Relaxed point defects in RhSe2Cl7 (P21/c)

Each is one defect in a periodic cell, named by the atoms that it adds and removes. Nearby atoms may have rearranged, and its site needn't be the most stable one. Unless it was free, the lattice is the bulk crystal's, which may come from another functional.

Sr in place of one Rh atom (Cl56Rh7Se16Sr, charge +1), loosely relaxed in r2SCAN+rVV10:
80
Lattice="-9.5556 0 -7.952 0 -12.8937 0 -5.1947 0 12.6466" pbc="T T T"
Cl -8.901 -1.039 -6.842
Sr -9.797 -11.166 -6.549
Cl -8.142 -8.827 -6.538
Cl -10.444 -3.536 -4.938
Cl -7.949 -10.921 -4.209
Cl -10.7 -0.041 -4.079
Se -10.798 -5.391 -3.893
Cl -4.651 -10.035 -3.482
Cl -7.132 -4.914 -3.348
Rh -4.209 -7.772 -3.179
Cl -3.769 -5.448 -3.082
Cl -9.725 -8.134 -2.281
Se -2.354 -8.538 -1.916
Cl -6.932 -0.043 -1.855
Cl -8.98 -2.826 -1.843
Se -6.107 -7.445 -1.735
Cl -5.66 -2.986 -1.051
Cl -11.865 -10.249 -0.88
Cl -6.447 -9.333 -0.734
Rh -11.544 -7.951 -0.741
Cl -11.181 -5.589 -0.698
Cl -10.643 -0.212 -0.649
Cl -5.299 -6.318 -0.08
Se -6.118 -1.097 -0.143
Se -9.775 -2.071 0.011
Cl -2.949 -9.055 0.142
Se -9.748 -8.695 0.589
Cl -2.724 -1.339 0.597
Cl -8.708 -6.883 1.143
Cl -8.171 -11.878 1.294
Rh -7.952 -1.375 1.34
Cl -5.002 -11.247 1.492
Cl -7.816 -3.683 1.534
Cl -13.059 -3.039 1.631
Cl -4.152 -3.844 2.15
Cl -1.939 -6.588 2.387
Cl -12.561 -6.44 2.352
Cl -10.503 -9.273 2.55
Se -2.856 -12.053 2.708
Se -13.487 -1.206 2.689
Cl -9.679 -1.319 2.984
Cl -6.287 -0.997 3.071
Rh -6.68 -11.54 3.194
Cl -6.938 -9.243 3.157
Cl -2.288 -9.963 3.287
Cl -6.005 -6.203 3.537
Se -4.949 -4.395 4.084
Se -8.592 -11.921 4.539
Cl -9.568 -6.325 4.586
Cl -11.464 -3.279 4.637
Cl -12.141 -11.357 4.822
Se -4.992 -11.075 4.814
Cl -8.149 -3.449 5.305
Cl -3.51 -7.493 5.396
Rh -3.177 -5.134 5.448
Cl -2.94 -2.831 5.644
Cl -8.99 -9.997 5.652
Cl -13.322 -5.76 5.746
Cl -4.438 -0.079 5.673
Cl -7.812 -0.213 6.152
Se -8.68 -5.293 6.277
Cl -5.901 -10.173 6.549
Se -12.287 -4.025 6.492
Se -11.576 -10.566 6.873
Cl -4.991 -5.05 6.989
Cl -10.805 -12.583 7.299
Cl -10.867 -7.284 7.642
Rh -10.51 -4.927 7.758
Cl -7.505 -7.943 8.023
Cl -10.218 -2.648 8.012
Cl -6.668 -2.63 8.465
Se -3.838 -7.589 8.668
Cl -4.301 -12.867 8.904
Cl -4.255 -9.439 9.739
Cl -8.622 -0.226 9.691
Se -7.623 -2.047 10.323
Cl -6.408 -6.78 11.233
Cl -6.158 -11.876 11.467
Rh -5.964 -1.346 11.842
Cl -5.925 -3.667 12.007

Sr in place of one Rh atom (Cl56Rh7Se16Sr, charge +3), relaxed in r2SCAN+rVV10:
80
Lattice="-9.5556 0 -7.952 0 -12.8937 0 -5.1947 0 12.6466" pbc="T T T"
Cl -8.7 -1.382 -6.9
Cl -8.2 -6.058 -6.775
Sr -8.858 -11.486 -6.484
Cl -10.535 -3.771 -5.082
Cl -5.791 -7.25 -4.744
Cl -10.538 -0.528 -4.374
Cl -7.779 -9.971 -4.114
Se -10.891 -5.537 -3.895
Cl -7.296 -4.768 -3.463
Cl -4.435 -10.031 -3.19
Rh -4.184 -7.692 -2.989
Cl -3.928 -5.34 -2.954
Cl -3.456 -0.167 -2.849
Cl -9.866 -8.083 -2.317
Cl -6.983 -12.888 -1.935
Cl -8.99 -2.783 -1.853
Se -2.313 -8.384 -1.728
Se -6.075 -7.401 -1.52
Cl -5.688 -2.937 -1.09
Cl -11.993 -10.186 -0.874
Rh -11.612 -7.914 -0.72
Cl -11.251 -5.555 -0.676
Cl -10.636 -0.103 -0.741
Cl -1.179 -11.973 -0.64
Cl -6.465 -9.301 -0.585
Se -6.173 -1.04 -0.224
Se -9.813 -1.971 -0.042
Cl -3.021 -9.017 0.231
Cl -5.267 -6.319 0.152
Se -9.777 -8.649 0.581
Cl -2.664 -1.561 0.811
Cl -8.095 -11.818 1.219
Cl -8.748 -6.845 1.158
Cl -13.191 -2.888 1.291
Rh -7.961 -1.305 1.297
Cl -7.939 -3.612 1.5
Cl -4.857 -11.201 1.725
Cl -4.301 -3.985 2.132
Se -2.494 -12.397 2.375
Cl -12.557 -6.366 2.401
Cl -10.503 -9.283 2.519
Cl -2.08 -6.822 2.491
Se -13.503 -1.089 2.574
Cl -6.248 -0.996 2.997
Cl -9.518 -1.135 3.141
Rh -6.732 -11.569 3.199
Cl -1.841 -10.391 3.196
Cl -6.994 -9.268 3.316
Cl -6.172 -6.186 3.676
Cl -12.469 -11.901 3.754
Se -5.051 -4.403 4.123
Se -8.72 -12.029 4.4
Cl -11.589 -3.754 4.381
Se -5.094 -10.934 4.827
Cl -9.514 -6.537 4.793
Cl -8.295 -3.511 5.228
Cl -4.179 -12.825 5.376
Cl -12.227 -9.215 5.418
Cl -3.659 -7.466 5.489
Rh -3.255 -5.127 5.47
Cl -2.909 -2.841 5.549
Cl -9.009 -9.82 5.815
Cl -8.014 -0.27 6.067
Se -8.684 -5.3 6.362
Se -12.353 -4.224 6.362
Cl -5.974 -10.422 6.715
Cl -11.114 -12.122 7.035
Cl -5.077 -4.923 6.986
Se -11.006 -9.919 7.221
Rh -10.583 -4.898 7.759
Cl -10.381 -2.594 7.8
Cl -7.533 -7.765 8.149
Cl -6.808 -2.558 8.474
Se -3.879 -7.508 8.751
Cl -4.622 -12.702 8.946
Cl -4.273 -9.352 9.819
Se -7.668 -2.003 10.361
Cl -6.487 -6.59 11.493
Cl -5.717 -3.68 11.839
Rh -5.949 -1.407 11.923

Sr in place of one Rh atom (Cl56Rh7Se16Sr, atomic moments summing to 0.7 μB), loosely relaxed in r2SCAN+rVV10:
80
Lattice="-9.5556 0 -7.952 0 -12.8937 0 -5.1947 0 12.6466" pbc="T T T"
Cl -8.832 -1.177 -6.82
Sr -9.765 -11.423 -6.241
Cl -10.437 -3.575 -4.988
Cl -7.957 -10.271 -4.072
Se -10.791 -5.411 -3.9
Cl -10.747 -0.033 -3.852
Cl -7.146 -4.926 -3.422
Cl -4.31 -10.07 -3.309
Rh -4.09 -7.766 -3.155
Cl -3.762 -5.407 -3.106
Cl -3.462 -0.227 -2.877
Cl -9.759 -8.032 -2.316
Cl -9.036 -2.656 -1.893
Cl -6.934 -12.782 -1.789
Se -2.291 -8.522 -1.836
Se -6.017 -7.476 -1.78
Cl -5.74 -2.912 -1.183
Cl -11.833 -10.194 -0.89
Cl -6.411 -9.34 -0.755
Rh -11.537 -7.89 -0.741
Cl -11.214 -5.523 -0.702
Cl -10.721 -0.18 -0.454
Se -6.093 -1.055 -0.164
Cl -5.275 -6.317 -0.105
Se -9.76 -2.042 0.051
Cl -3.004 -9.031 0.163
Se -9.709 -8.624 0.558
Cl -2.7 -1.465 0.589
Cl -8.678 -6.808 1.123
Cl -8.131 -11.857 1.347
Rh -7.91 -1.356 1.345
Cl -4.939 -11.289 1.536
Cl -7.754 -3.669 1.479
Cl -13.08 -2.906 1.495
Cl -4.144 -3.871 2.094
Cl -1.936 -6.64 2.405
Cl -12.501 -6.382 2.376
Cl -10.452 -9.25 2.499
Se -13.456 -1.16 2.727
Se -2.951 -12.073 2.851
Cl -9.672 -1.377 2.95
Cl -6.294 -1.005 3.127
Cl -6.856 -9.241 3.176
Rh -6.641 -11.544 3.256
Cl -2.379 -9.978 3.299
Cl -5.984 -6.23 3.491
Se -4.959 -4.402 4.031
Cl -11.861 -11.497 4.375
Cl -11.536 -3.601 4.464
Se -8.582 -11.827 4.575
Cl -9.451 -6.48 4.612
Se -4.988 -11.163 4.944
Cl -8.214 -3.492 5.221
Cl -3.546 -7.468 5.426
Rh -3.188 -5.114 5.411
Cl -13.737 -9.039 5.505
Cl -2.947 -2.814 5.553
Cl -8.903 -9.98 5.68
Cl -13.29 -6.047 5.818
Cl -4.572 -0.195 5.813
Cl -7.985 -0.21 6.204
Se -8.642 -5.327 6.267
Se -12.3 -4.222 6.397
Se -11.969 -10.627 6.548
Cl -5.888 -10.215 6.672
Cl -5.026 -4.966 6.923
Cl -11.146 -12.503 7.361
Cl -10.8 -7.37 7.654
Rh -10.499 -4.995 7.714
Cl -10.267 -2.696 7.861
Cl -7.401 -7.856 8.029
Cl -6.691 -2.519 8.435
Se -3.81 -7.529 8.704
Cl -4.326 -12.673 9.076
Cl -4.216 -9.367 9.762
Se -7.61 -2.033 10.343
Cl -6.393 -6.733 11.354
Cl -6.204 -11.906 11.705
Rh -5.928 -1.373 11.866
Cl -5.799 -3.703 11.957

Sr in place of one Rh atom (Cl56Rh7Se16Sr, charge +2, atomic moments summing to 0.8 μB), loosely relaxed in r2SCAN+rVV10:
80
Lattice="-9.5556 0 -7.952 0 -12.8937 0 -5.1947 0 12.6466" pbc="T T T"
Cl -8.668 -1.394 -6.951
Cl -8.211 -6.05 -6.753
Sr -8.888 -11.518 -6.578
Cl -10.532 -3.733 -5.047
Cl -5.809 -7.251 -4.727
Cl -10.391 -0.416 -4.358
Cl -7.8 -9.964 -4.138
Se -10.894 -5.515 -3.887
Cl -7.299 -4.763 -3.455
Cl -4.464 -10.039 -3.2
Rh -4.202 -7.702 -2.981
Cl -3.933 -5.354 -2.945
Cl -3.479 -0.18 -2.873
Cl -9.824 -8.116 -2.271
Cl -6.975 -12.892 -1.917
Cl -9.003 -2.785 -1.848
Se -2.321 -8.386 -1.73
Se -6.087 -7.403 -1.505
Cl -5.686 -2.945 -1.081
Cl -11.974 -10.208 -0.857
Cl -1.165 -11.942 -0.728
Rh -11.616 -7.921 -0.705
Cl -11.251 -5.561 -0.675
Cl -10.62 -0.087 -0.726
Cl -6.458 -9.309 -0.575
Se -6.173 -1.053 -0.203
Se -9.803 -1.956 -0.037
Cl -3.023 -9.036 0.219
Cl -5.247 -6.325 0.153
Se -9.794 -8.651 0.596
Cl -2.637 -1.534 0.809
Cl -8.09 -11.816 1.23
Cl -8.734 -6.852 1.165
Cl -13.197 -2.971 1.339
Rh -7.96 -1.303 1.323
Cl -7.937 -3.611 1.519
Cl -4.851 -11.236 1.717
Cl -4.293 -3.954 2.133
Se -2.473 -12.383 2.439
Cl -12.576 -6.392 2.407
Cl -10.503 -9.287 2.544
Cl -2.074 -6.79 2.471
Se -13.464 -1.124 2.579
Cl -6.253 -1.004 3.025
Cl -9.536 -1.131 3.139
Rh -6.727 -11.575 3.214
Cl -1.875 -10.339 3.188
Cl -6.97 -9.268 3.298
Cl -12.456 -11.838 3.738
Cl -6.167 -6.186 3.651
Se -5.032 -4.408 4.129
Se -8.731 -11.994 4.407
Cl -11.585 -3.792 4.375
Se -5.077 -10.947 4.84
Cl -9.496 -6.542 4.817
Cl -8.302 -3.503 5.223
Cl -4.225 -12.851 5.428
Cl -12.262 -9.188 5.463
Cl -3.635 -7.492 5.477
Rh -3.241 -5.143 5.462
Cl -2.944 -2.832 5.544
Cl -9.019 -9.825 5.789
Cl -8.041 -0.248 6.077
Se -8.679 -5.282 6.377
Se -12.357 -4.214 6.359
Cl -5.97 -10.393 6.709
Cl -5.112 -4.952 6.933
Cl -11.148 -12.101 7.02
Se -11.045 -9.907 7.229
Rh -10.594 -4.903 7.762
Cl -10.382 -2.597 7.804
Cl -7.572 -7.776 8.131
Cl -6.803 -2.548 8.436
Se -3.883 -7.529 8.735
Cl -4.557 -12.766 8.901
Cl -4.283 -9.372 9.811
Se -7.635 -1.998 10.345
Cl -6.511 -6.581 11.48
Cl -5.774 -3.689 11.824
Rh -5.925 -1.382 11.873
